Relaxed structures: P2/c ZnWO4(111) on P2/c InTaO4(11-1)

1 cell of ZnWO4(111) on 1 of InTaO4(11-1), with [10-1] along [101]; the film is strained by +3.2% and +2.4% in the plane and −2.6% along its normal. The learned potential PET-MAD placed the film on the substrate, for up to three pairs of terminations. DFT then relaxed up to 6 Å on each side of the interface, with the rest of the substrate held and the rest of the film rigid, and the same atoms of each slab alone.

The interface (12 In, 104 O, 12 Ta, 14 W and 14 Zn atoms), relaxed in r2SCAN+rVV10:
156
Lattice="6.992 0 0 3.2638 6.7951 0 0 0 51.2" pbc="T T F"
O 2.046 0.808 6.554
O 4.726 0.905 6.679
O 7.123 2.926 6.808
In 5.138 2.872 7.368
O 3.05 3.401 7.379
O 5.322 5.087 7.387
Ta 6.765 6.567 7.496
Ta 1.534 2.198 7.705
In 3.319 5.516 7.921
O 8.195 5.458 8.248
O 7.218 0.721 8.585
O 3.014 0.87 8.905
O 5.347 2.683 9.492
O 8.118 2.791 9.629
O 3.483 4.798 9.944
Ta 6.787 1.381 10.397
In 8.376 4.736 10.401
O 6.299 5.239 10.563
O 5.368 0.139 10.697
Ta 4.912 3.993 10.897
In 3.288 0.632 10.95
O 1.178 0.56 11.394
O 3.494 2.603 11.641
O 6.291 2.708 11.811
O 8.622 4.545 12.54
O 4.427 4.65 12.71
O 6.747 6.705 12.967
Ta 3.028 3.243 13.462
In 4.66 6.618 13.476
O 6.302 0.316 13.626
O 1.619 2.018 13.763
In 6.524 2.512 13.913
Ta 8.156 5.887 13.927
O 4.438 2.425 14.422
O 6.758 4.479 14.679
O 2.562 4.584 14.849
O 4.894 6.421 15.578
O 7.69 6.526 15.748
O 6.747 1.786 16.005
In 4.66 1.699 16.513
Ta 6.292 5.119 16.5
O 2.574 2.192 16.663
O 4.882 3.894 16.801
Ta 1.164 0.967 16.965
In 2.796 4.388 16.951
O 7.702 4.301 17.46
O 10.022 6.355 17.717
O 5.826 6.46 17.887
O 4.894 1.502 18.616
O 7.696 1.598 18.79
O 3.013 3.664 19.04
Ta 6.281 0.188 19.532
In 7.911 3.577 19.52
O 5.835 4.071 19.711
O 8.126 5.779 19.86
Ta 4.416 2.842 20.005
In 6.036 6.25 20.019
O 3.944 6.142 20.515
O 3.059 1.424 20.749
O 5.818 1.522 20.904
O 8.205 3.458 21.599
O 4.006 3.47 21.844
O 6.256 5.468 22.184
Ta 2.595 2.031 22.608
In 4.16 5.463 22.625
O 1.08 0.924 22.72
In 5.91 1.201 22.982
O 9.075 5.889 23.001
Ta 7.654 4.528 23.058
O 3.887 1.124 23.582
O 6.486 3.032 23.687
O 2.23 3.437 23.912
O 4.455 6.189 24.674
O 7.044 4.903 25.112
O 4.56 3.279 25.369
O 6.064 0.946 25.72
W 6.3 3.277 25.733
O 7.974 2.319 25.869
Zn 2.747 3.147 25.894
Zn 7.692 6.667 25.973
W 0.884 0.268 26.165
O 2.739 0.627 26.578
O 3.832 5.592 27.091
O 8.184 5.371 27.415
O 6.056 3.402 27.497
O 3.002 3.017 27.937
O 0.892 1.162 28.197
O 4.573 0.925 28.675
W 2.707 1.403 28.659
Zn 4.32 4.844 28.791
Zn 6.21 2.12 29.025
O 5.996 6.088 29.02
W 7.811 5.535 29.135
O 9.691 5.753 29.611
O 7.603 3.859 29.721
O 4.825 3.581 30.198
O 2.439 1.72 30.399
O 6.684 1.441 30.888
O 7.835 6.351 31.027
Zn 8.055 3.11 31.547
W 9.747 6.564 31.457
O 4.537 6.024 31.561
Zn 2.91 0.453 31.879
O 2.698 4.335 31.866
W 4.481 3.794 31.97
O 6.393 4.009 32.4
O 4.277 2.124 32.539
O 1.532 1.844 33.028
O 9.391 6.753 33.22
O 6.645 6.474 33.709
O 4.532 4.589 33.848
W 6.443 4.802 34.278
Zn 4.752 1.348 34.368
O 8.226 4.262 34.381
O 6.387 2.574 34.687
Zn 2.871 5.486 34.7
W 1.178 2.033 34.79
O 3.09 2.248 35.221
O 0.973 0.362 35.36
O 5.221 0.082 35.848
O 6.088 4.992 36.041
O 3.341 4.713 36.529
O 8.221 2.827 36.669
W 3.14 3.041 37.099
O 4.923 2.5 37.202
Zn 4.712 6.381 37.189
O 3.084 0.812 37.508
Zn 6.56 3.724 37.521
W 4.867 0.271 37.611
O 6.779 0.486 38.042
O 7.926 5.396 38.181
O 5.181 5.115 38.669
O 2.785 3.23 38.862
O 7.033 2.965 39.323
O 4.911 1.073 39.477
W 6.81 1.299 39.923
Zn 8.422 4.764 40.029
O 1.633 0.725 40.113
Zn 3.336 2.019 40.399
W 4.924 5.422 40.403
O 3.053 5.933 40.393
O 6.708 5.58 40.903
O 4.551 3.779 41.082
O 1.723 3.412 41.476
O 6.385 1.55 41.625
O 3.609 1.246 42.195
O 4.853 6.009 42.585
Zn 6.944 0.224 42.938
W 6.774 6.482 43.048
Zn 4.748 3.963 43.076
O 8.589 5.89 43.088
W 8.405 3.535 43.211
O 6.672 4.324 43.472
O 0.94 1.925 43.726
O 3.049 3.763 43.938
O 3.242 0.169 44.654

The strained slab of P2/c ZnWO4(111) alone (56 O, 14 W and 14 Zn atoms), relaxed in r2SCAN+rVV10:
84
Lattice="6.992 0 0 3.2638 6.7951 0 0 0 33.6" pbc="T T F"
O 4.382 6.674 6.673
O 4.585 3.058 7.394
O 6.696 4.893 7.613
O 7.966 2.499 7.882
W 6.222 3.28 8.125
O 6.046 0.956 8.246
W 0.867 0.352 8.285
Zn 2.886 2.877 8.255
Zn 7.687 6.606 8.381
O 2.779 0.809 8.752
O 4.02 5.582 9.129
O 8.239 5.283 9.703
O 5.904 3.428 9.859
O 3.075 3.046 10.254
O 0.922 1.248 10.43
O 4.584 0.897 10.937
W 2.705 1.404 10.934
Zn 4.293 4.817 10.93
O 6.001 6.112 11.217
Zn 6.196 2.066 11.303
W 7.82 5.534 11.406
O 9.713 5.764 11.851
O 7.598 3.869 12.009
O 4.824 3.606 12.468
O 2.452 1.716 12.666
O 6.697 1.437 13.155
O 7.849 6.346 13.294
W 9.76 6.56 13.725
Zn 8.069 3.105 13.815
O 4.551 6.019 13.828
Zn 2.924 0.448 14.147
O 2.712 4.331 14.133
W 4.495 3.79 14.237
O 6.407 4.005 14.667
O 4.29 2.12 14.807
O 1.545 1.84 15.295
O 9.405 6.749 15.487
O 6.658 6.47 15.976
O 4.546 4.585 16.115
W 6.457 4.798 16.546
Zn 4.765 1.343 16.635
O 8.24 4.258 16.649
O 6.401 2.569 16.954
Zn 2.884 5.481 16.967
W 1.192 2.028 17.058
O 3.104 2.243 17.488
O 0.987 0.358 17.628
O 5.234 0.078 18.116
O 6.102 4.987 18.308
O 3.355 4.708 18.797
O 8.235 2.823 18.936
W 3.154 3.036 19.366
O 4.937 2.496 19.47
Zn 4.726 6.377 19.456
O 3.098 0.807 19.775
Zn 6.573 3.72 19.788
W 4.881 0.266 19.879
O 6.793 0.481 20.309
O 7.94 5.391 20.448
O 5.195 5.111 20.937
O 2.799 3.225 21.129
O 7.046 2.96 21.59
O 4.925 1.069 21.744
W 6.824 1.295 22.19
Zn 8.436 4.76 22.296
O 1.647 0.721 22.38
Zn 3.35 2.015 22.666
W 4.938 5.418 22.671
O 3.066 5.929 22.66
O 6.721 5.575 23.171
O 4.564 3.775 23.349
O 1.736 3.408 23.743
O 6.399 1.546 23.892
O 3.623 1.241 24.462
O 4.866 6.004 24.852
Zn 6.958 0.22 25.206
Zn 4.762 3.958 25.343
W 6.788 6.478 25.315
O 8.602 5.886 25.355
W 8.419 3.531 25.479
O 6.686 4.32 25.74
O 0.954 1.92 25.993
O 3.062 3.758 26.206
O 3.256 0.165 26.921
